Relaxed structures: NiAl with Cu on 4 of 10 Ni sites

The cell and atoms relaxed within their starting symmetry. The learned potential PET-MAD chose the sites of any additives.

The crystal (Al10Cu4Ni6), relaxed in r2SCAN:
{"group": "P-1", "cell": {"a": 6.461, "b": 6.463, "c": 6.501, "alpha": 66.58, "beta": 78.53, "gamma": 89.98}, "sites": [["Al", "2i", 0.0469, 0.1007, 0.2582], ["Al", "2i", 0.1505, 0.3079, 0.7418], ["Al", "2i", 0.2449, 0.4958, 0.2581], ["Al", "2i", 0.3478, 0.7024, 0.7418], ["Al", "2i", 0.4477, 0.8962, 0.2608], ["Cu", "2i", 0.1991, 0.9, 0.0001], ["Cu", "2i", 0.3997, 0.3012, 0.9998], ["Ni", "1c", 0, 0.5, 0], ["Ni", "1h", 0.5, 0.5, 0.5], ["Ni", "2i", 0.0995, 0.7029, 0.4972], ["Ni", "2i", 0.3006, 0.1027, 0.5005]]}
